Relaxed surfaces of LiK3Si2Ge2 (Pnma)

Miller indices refer to the conventional cell with roughly a = 7.7 Å, b = 9.8 Å, c = 12.3 Å. A slab's termination, or an adsorbate's site, needn't be the most stable one. Unless it was free, the lattice is the bulk crystal's, which may come from another functional.

A (001) slab (8 Ge, 12 K, 4 Li and 8 Si atoms), relaxed in r2SCAN:
32
Lattice="7.6726 0 0 0 9.7659 0 0 0 26.5614" pbc="T T F"
K 1.432 0.415 7.807
K 1.432 4.468 7.807
Si 3.919 2.441 8.973
Si 2.701 7.324 9.018
K 6.348 7.324 9.044
Ge 6.042 1.18 9.253
Ge 6.042 3.703 9.253
Li 3.852 0.041 10.187
Li 3.852 4.842 10.187
Ge 1.574 6.067 10.858
Ge 1.574 8.582 10.858
Si 5.003 2.441 11.187
Si 3.7 7.324 11.242
K 1.126 2.441 11.314
K 6.393 5.382 12.549
K 6.393 9.266 12.549
K 2.557 5.382 14.012
K 2.557 9.266 14.012
K 4.962 2.441 15.247
Si 7.536 7.324 15.32
Si 1.166 2.441 15.375
Ge 5.411 6.067 15.704
Ge 5.411 8.582 15.704
Li 0.015 0.041 16.375
Li 0.015 4.842 16.375
Ge 2.205 1.18 17.308
Ge 2.205 3.703 17.308
K 2.512 7.324 17.517
Si 6.537 7.324 17.543
Si 0.083 2.441 17.588
K 5.268 0.415 18.754
K 5.268 4.468 18.754

A (101) slab (16 Ge, 24 K, 8 Li and 16 Si atoms), relaxed in r2SCAN with the first 20 atoms held:
64
Lattice="9.7659 0 0 0 14.5648 0 0 0 28.6034" pbc="T T F"
K 5.43 7.103 12.216
K 9.219 7.103 12.216
K 7.324 0.783 12.849
Ge 1.192 1.549 12.847
Ge 3.691 1.549 12.847
Si 2.441 3.721 12.801
Ge 1.192 9.859 13.483
Ge 3.691 9.859 13.483
K 7.324 10.198 14.171
K 0.547 13.093 14.302
K 4.336 13.093 14.302
K 5.43 3.911 14.751
K 9.219 3.911 14.751
K 2.441 6.806 14.882
Ge 6.075 7.145 15.569
Ge 8.574 7.145 15.569
Ge 6.075 0.89 16.206
Ge 8.574 0.89 16.206
K 2.441 1.656 16.204
Si 7.324 13.283 16.251
K 4.439 2.613 7.968
K 8.682 7.921 8.252
K 2.172 10.953 8.656
K 4.891 8.115 8.789
Ge 6.04 11.264 8.944
Ge 8.522 11.28 8.955
Ge 8.599 4.826 9.488
Ge 6.093 5.028 9.579
Si 7.239 2.787 9.73
K 9.436 0.06 9.784
K 2.233 5.61 10.077
K 4.363 13.939 10.473
Si 7.296 9.764 10.581
Si 2.452 2.267 10.789
Si 7.271 12.134 10.974
Li 9.757 3.246 11.224
Li 4.893 3.306 11.29
Li 4.907 10.634 11.301
Li 9.684 10.71 11.301
Si 2.456 8.941 11.487
Si 7.334 4.304 11.632
Si 2.437 11.35 11.901
K 0.534 9.779 17.007
K 4.35 9.781 17.002
Si 7.325 5.638 17.113
Si 2.442 12.657 17.252
Si 7.324 8.062 17.495
Li 0.037 6.217 17.737
Li 4.846 6.218 17.737
Li -0.001 13.708 17.784
Li 4.885 13.708 17.784
Si 2.442 4.755 18.032
Si 7.325 0.173 18.229
Si 2.442 7.135 18.281
Si 2.442 14.242 19.09
K 0.126 2.41 19.268
K 4.759 2.411 19.267
K 7.324 11.506 19.26
Ge 1.203 12.099 19.419
Ge 3.681 12.099 19.419
Ge 1.203 5.765 20.018
Ge 3.681 5.765 20.018
K 7.325 6.322 20.357
K 2.443 9.106 20.804

A (010) slab (16 Ge, 24 K, 8 Li and 16 Si atoms), relaxed in r2SCAN:
64
Lattice="7.6726 0 0 0 12.38 0 0 0 35.0919" pbc="T T F"
Li 7.368 11.673 7.949
K 2.717 2.712 8.555
K 6.658 3.953 8.641
Ge 5.413 0.601 8.791
Ge 1.907 6 8.808
Si 7.669 0.938 9.935
Si 3.883 5.353 10.175
K 6.65 7.616 10.157
K 2.822 10.949 10.175
Si 6.489 11.179 10.236
Si 2.849 7.511 10.499
Ge 5.555 0.833 11.276
Ge 1.642 5.475 11.339
K 2.68 2.447 12.168
K 6.5 3.893 12.242
Li 0.031 12.359 12.52
Li 3.815 6.191 12.693
K 5.019 9.884 13.116
K 1.246 8.502 13.329
Ge 2.258 11.769 13.72
Ge 6.053 6.782 13.996
Si 1.07 1.186 15.001
Si 0.126 11.322 14.962
K 5.077 1.225 15.064
K 1.185 4.919 15.144
Si 4.87 4.921 15.2
Si 3.918 7.159 15.222
Ge 2.254 11.718 16.219
Ge 6.041 6.715 16.498
K 5.098 9.937 16.885
K 1.187 8.577 17.106
Li 0.04 12.366 17.421
Li 3.797 6.176 17.671
K 2.649 2.387 17.986
K 6.411 3.747 18.206
Ge 5.468 0.525 18.594
Ge 1.582 5.528 18.872
Si 7.59 0.969 19.87
K 2.651 11.109 19.948
Si 6.639 11.111 19.892
K 6.432 7.415 20.027
Si 3.711 5.132 20.13
Si 2.766 7.376 20.09
Ge 5.456 0.592 21.096
Ge 1.578 5.579 21.372
K 2.59 2.312 21.763
K 6.49 3.695 21.976
Li 0.021 0.001 22.399
Li 3.806 6.169 22.572
K 5.009 10.083 22.85
K 1.157 8.637 22.924
Ge 5.954 7.023 23.816
Ge 2.194 11.665 23.753
Si 0.988 1.321 24.593
K 4.859 1.426 24.935
K 1.014 4.759 24.917
Si 5.02 4.989 24.856
Si 7.626 11.543 24.917
Si 3.84 7.128 25.157
Ge 6.096 6.791 26.301
Ge 1.929 12.19 26.283
K 1.119 8.902 26.537
K 4.851 10.143 26.451
Li 4.141 5.483 27.143

A (100) slab (16 Ge, 24 K, 8 Li and 16 Si atoms), relaxed in r2SCAN with the first 32 atoms held:
64
Lattice="9.7659 0 0 0 12.38 0 0 0 32.35" pbc="T T F"
Ge 1.192 0.604 12.655
Ge 3.691 0.604 12.655
K 5.43 9.974 13.03
K 9.219 9.974 13.03
K 7.324 1.255 13.061
Si 7.324 4.973 13.204
Si 7.324 7.218 14.152
Li 0 6.19 14.257
Li 4.883 6.19 14.257
Si 2.441 5.162 14.362
Si 2.441 7.407 15.309
K 0.547 2.406 15.484
K 4.336 2.406 15.484
K 2.441 11.125 15.453
Ge 6.075 11.776 15.858
Ge 8.574 11.776 15.858
Ge 1.192 5.586 16.492
Ge 3.691 5.586 16.492
K 7.324 4.935 16.897
K 5.43 8.596 16.866
K 9.219 8.596 16.866
Si 7.324 1.217 17.041
Si 7.324 11.352 17.988
Li 0 0 18.093
Li 4.883 0 18.093
Si 2.441 1.028 18.198
Si 2.441 11.163 19.146
K 0.547 3.784 19.32
K 4.336 3.784 19.32
K 2.441 7.445 19.289
Ge 6.075 6.794 19.695
Ge 8.574 6.794 19.695
K 2.441 0.048 7.683
Ge 6.092 12.001 8.145
Ge 8.557 12.001 8.145
K 5.296 9.01 9.382
K 9.353 9.01 9.382
Si 7.324 1.292 9.543
Si 7.324 11.383 10.318
Li 4.893 0.12 10.374
Li 9.756 0.12 10.374
Si 2.441 1.246 10.63
K 4.983 3.559 11.004
K 9.666 3.559 11.004
Si 2.441 11.256 11.29
Ge 6.075 6.774 11.983
Ge 8.574 6.774 11.983
K 2.441 7.55 12.025
K 7.324 1.36 20.325
Ge 1.192 0.584 20.367
Ge 3.691 0.584 20.367
Si 7.324 5.066 21.06
K 0.1 9.749 21.346
K 4.783 9.749 21.346
Si 7.324 7.436 21.72
Si 2.441 5.193 22.032
Li 0.01 6.31 21.976
Li 4.873 6.31 21.976
Si 2.441 7.482 22.807
K 0.413 2.82 22.968
K 4.47 2.82 22.968
Ge 1.209 5.811 24.205
Ge 3.674 5.811 24.205
K 7.324 6.238 24.667
